Relaxed structures from a DFT study of atomic H adsorbed on Si(111), with one CH3 on each top Si atom

They can include metastable forms and reference structures, such as a clean host or a free molecule. Learned potentials proposed many of the starting structures, and made any amorphous part.

A slab (C9H37Si54, net moment 1 μB), relaxed in r2SCAN+rVV10 with the first 27 atoms held:
100
Lattice="11.531 0 0 -5.7655 9.9862 0 0 0 28" pbc="T T F"
H 1.919 1.111 5
H 5.762 1.111 5
H 9.606 1.111 5
H -0.003 4.44 5
H 3.841 4.44 5
H 7.684 4.44 5
H -1.925 7.769 5
H 1.919 7.769 5
H 5.762 7.769 5
Si 1.922 1.11 6.495
Si 5.766 1.11 6.495
Si 9.609 1.11 6.495
Si 0 4.438 6.495
Si 3.844 4.438 6.495
Si 7.687 4.438 6.495
Si -1.922 7.767 6.495
Si 1.922 7.767 6.495
Si 5.766 7.767 6.495
Si 0 0 7.28
Si 3.844 0 7.28
Si 7.687 0 7.28
Si -1.922 3.329 7.28
Si 1.922 3.329 7.28
Si 5.766 3.329 7.28
Si -3.844 6.657 7.28
Si 0 6.657 7.28
Si 3.844 6.657 7.28
Si 0 0.001 9.63
Si 7.687 -0.001 9.63
Si -1.923 3.33 9.63
Si 1.92 3.329 9.63
Si 5.766 3.328 9.63
Si -3.839 6.661 9.628
Si -0.006 6.661 9.627
Si 3.843 6.659 9.63
Si -1.922 9.98 9.627
Si -0.001 2.219 10.416
Si 3.843 2.214 10.404
Si 7.688 2.218 10.416
Si -1.922 5.547 10.421
Si 1.917 5.551 10.404
Si 5.77 5.55 10.405
Si -3.844 8.877 10.421
Si 0.001 8.877 10.421
Si 3.844 8.877 10.416
Si -0.001 2.219 12.766
Si 3.846 2.2 12.757
Si 7.687 2.217 12.766
Si -1.925 5.546 12.775
Si 1.904 5.556 12.757
Si 5.781 5.558 12.757
Si -3.843 8.879 12.775
Si 0.002 8.874 12.775
Si 3.844 8.876 12.766
Si 3.844 4.438 13.416
Si 1.92 1.113 13.562
Si 5.767 1.109 13.56
Si 9.61 1.108 13.556
Si 0 4.436 13.56
Si 7.685 4.433 13.562
Si -1.922 7.766 13.565
Si 1.927 7.766 13.562
Si 5.765 7.767 13.561
C 1.937 1.145 15.467
C 9.611 1.11 15.462
C 5.727 1.151 15.461
C 7.653 4.432 15.467
C 0.057 4.454 15.461
C 1.948 7.738 15.467
C 5.752 7.71 15.461
C -1.92 7.767 15.471
H 4.725 0.922 15.828
H 2.388 2.073 15.829
H 5.994 2.143 15.828
H 0.785 3.728 15.829
H 6.625 4.36 15.831
H 0.359 5.437 15.825
H 2.525 6.883 15.829
H 6.454 6.959 15.826
H 4.761 7.442 15.83
H 2.513 0.31 15.869
H 10.222 0.294 15.852
H 6.419 0.425 15.892
H 8.6 0.989 15.853
H 0.925 1.081 15.87
H 10.013 2.047 15.851
H 8.215 3.588 15.87
H -0.917 4.217 15.894
H 8.09 5.349 15.867
H -1.33 6.936 15.861
H -2.934 7.673 15.862
H 0.937 7.659 15.87
H 2.4 8.646 15.869
H -1.494 8.694 15.86
H 6.032 8.673 15.893
H 3.853 4.42 16.421
C 3.844 4.43 17.512
H 4.185 3.467 17.886
H 2.831 4.619 17.864
H 4.506 5.216 17.873

A slab (C9H37Si54, net moment 1 μB), relaxed in r2SCAN+rVV10 with the first 27 atoms held:
100
Lattice="11.531 0 0 -5.7655 9.9862 0 0 0 28" pbc="T T F"
H 1.919 1.111 5
H 5.762 1.111 5
H 9.606 1.111 5
H -0.003 4.44 5
H 3.841 4.44 5
H 7.684 4.44 5
H -1.925 7.769 5
H 1.919 7.769 5
H 5.762 7.769 5
Si 1.922 1.11 6.495
Si 5.766 1.11 6.495
Si 9.609 1.11 6.495
Si 0 4.438 6.495
Si 3.844 4.438 6.495
Si 7.687 4.438 6.495
Si -1.922 7.767 6.495
Si 1.922 7.767 6.495
Si 5.766 7.767 6.495
Si 0 0 7.28
Si 3.844 0 7.28
Si 7.687 0 7.28
Si -1.922 3.329 7.28
Si 1.922 3.329 7.28
Si 5.766 3.329 7.28
Si -3.844 6.657 7.28
Si 0 6.657 7.28
Si 3.844 6.657 7.28
Si 0 0 9.629
Si 3.843 0 9.629
Si 7.687 0.001 9.629
Si -1.922 3.329 9.629
Si 1.922 3.329 9.629
Si 5.765 3.329 9.629
Si -3.844 6.658 9.629
Si 0 6.658 9.629
Si 3.843 6.658 9.629
Si 0 2.219 10.414
Si 3.844 2.219 10.414
Si 7.688 2.219 10.414
Si -1.922 5.548 10.414
Si 1.922 5.548 10.414
Si 5.766 5.548 10.415
Si -3.843 8.877 10.414
Si 0 8.877 10.414
Si 3.844 8.876 10.414
Si 0 2.218 12.764
Si 3.843 2.218 12.764
Si 7.687 2.219 12.764
Si -1.923 5.547 12.763
Si 1.922 5.547 12.763
Si 5.765 5.547 12.764
Si -3.845 8.876 12.763
Si 0 8.876 12.763
Si 3.844 8.876 12.764
Si 1.922 1.109 13.555
Si 5.766 1.109 13.555
Si 9.609 1.109 13.555
Si 0 4.437 13.553
Si 3.844 4.437 13.555
Si 7.688 4.437 13.555
Si -1.922 7.766 13.553
Si 1.922 7.766 13.553
Si 5.766 7.766 13.555
C 1.924 1.11 15.461
C 5.767 1.109 15.461
C 9.612 1.11 15.461
C 0.002 4.439 15.459
C 3.846 4.439 15.461
C 7.69 4.439 15.461
C -1.919 7.768 15.459
C 1.924 7.766 15.459
C 5.768 7.768 15.461
H 2.331 2.045 15.85
H 10.02 2.045 15.85
H 0.408 5.376 15.847
H -1.31 6.949 15.848
H -1.51 8.701 15.849
H 6.176 8.702 15.85
H 2.53 0.291 15.851
H 6.372 0.289 15.851
H 10.218 0.291 15.851
H 0.912 0.996 15.853
H 4.755 0.995 15.853
H 8.6 0.996 15.853
H 6.175 2.043 15.851
H 0.609 3.622 15.852
H 4.45 3.619 15.852
H 8.297 3.619 15.851
H -1.01 4.326 15.852
H 2.833 4.326 15.853
H 6.679 4.324 15.854
H 4.254 5.373 15.85
H 8.099 5.373 15.851
H 2.529 6.946 15.851
H 6.375 6.949 15.851
H -2.93 7.652 15.854
H 0.911 7.651 15.85
H 4.757 7.653 15.853
H 2.33 8.701 15.851
H -0.014 6.659 17.825

A slab (C9H36Si54), relaxed in r2SCAN+rVV10 with the first 27 atoms held:
99
Lattice="11.531 0 0 -5.7655 9.9862 0 0 0 28" pbc="T T F"
H 1.919 1.111 5
H 5.762 1.111 5
H 9.606 1.111 5
H -0.003 4.44 5
H 3.841 4.44 5
H 7.684 4.44 5
H -1.925 7.769 5
H 1.919 7.769 5
H 5.762 7.769 5
Si 1.922 1.11 6.495
Si 5.766 1.11 6.495
Si 9.609 1.11 6.495
Si 0 4.438 6.495
Si 3.844 4.438 6.495
Si 7.687 4.438 6.495
Si -1.922 7.767 6.495
Si 1.922 7.767 6.495
Si 5.766 7.767 6.495
Si 0 0 7.28
Si 3.844 0 7.28
Si 7.687 0 7.28
Si -1.922 3.329 7.28
Si 1.922 3.329 7.28
Si 5.766 3.329 7.28
Si -3.844 6.657 7.28
Si 0 6.657 7.28
Si 3.844 6.657 7.28
Si 0 0.004 9.628
Si 3.843 0.004 9.629
Si 7.687 0.004 9.629
Si -1.922 3.333 9.629
Si 1.922 3.332 9.629
Si 5.765 3.332 9.629
Si -3.844 6.661 9.628
Si 0 6.661 9.629
Si 3.843 6.661 9.628
Si 0 2.223 10.414
Si 3.844 2.223 10.414
Si 7.688 2.223 10.414
Si -1.921 5.552 10.414
Si 1.922 5.552 10.414
Si 5.766 5.551 10.414
Si -3.843 8.88 10.414
Si 0 8.881 10.414
Si 3.844 8.88 10.414
Si 0.001 2.228 12.763
Si 3.845 2.228 12.764
Si 7.688 2.228 12.764
Si -1.921 5.556 12.764
Si 1.923 5.556 12.764
Si 5.766 5.557 12.764
Si -3.843 8.885 12.764
Si 0.001 8.885 12.764
Si 3.844 8.885 12.763
Si 1.923 1.119 13.554
Si 5.767 1.118 13.554
Si 9.611 1.119 13.554
Si 0.001 4.447 13.554
Si 3.845 4.447 13.554
Si 7.689 4.447 13.554
Si -1.921 7.776 13.555
Si 1.923 7.776 13.554
Si 5.767 7.776 13.554
C 1.925 1.128 15.46
C 5.769 1.127 15.461
C 9.612 1.128 15.46
C 0.002 4.456 15.461
C 3.846 4.455 15.461
C 7.69 4.456 15.461
C -1.919 7.785 15.461
C 1.925 7.785 15.461
C 5.768 7.783 15.46
H 2.332 2.066 15.841
H 6.176 2.064 15.842
H 10.021 2.066 15.841
H 0.411 5.394 15.841
H 4.255 5.393 15.843
H 8.096 5.394 15.842
H -1.512 8.723 15.842
H 2.333 8.722 15.842
H 6.175 8.721 15.842
H 2.532 0.313 15.857
H 6.375 0.311 15.857
H 10.217 0.312 15.858
H 0.913 1.016 15.854
H 4.757 1.016 15.854
H 8.6 1.02 15.853
H 0.608 3.64 15.858
H 4.453 3.639 15.857
H 8.297 3.64 15.858
H -1.01 4.347 15.854
H 2.834 4.345 15.854
H 6.678 4.344 15.853
H -1.312 6.969 15.858
H 2.531 6.968 15.857
H 6.375 6.968 15.856
H -2.931 7.674 15.854
H 0.913 7.675 15.854
H 4.756 7.672 15.853
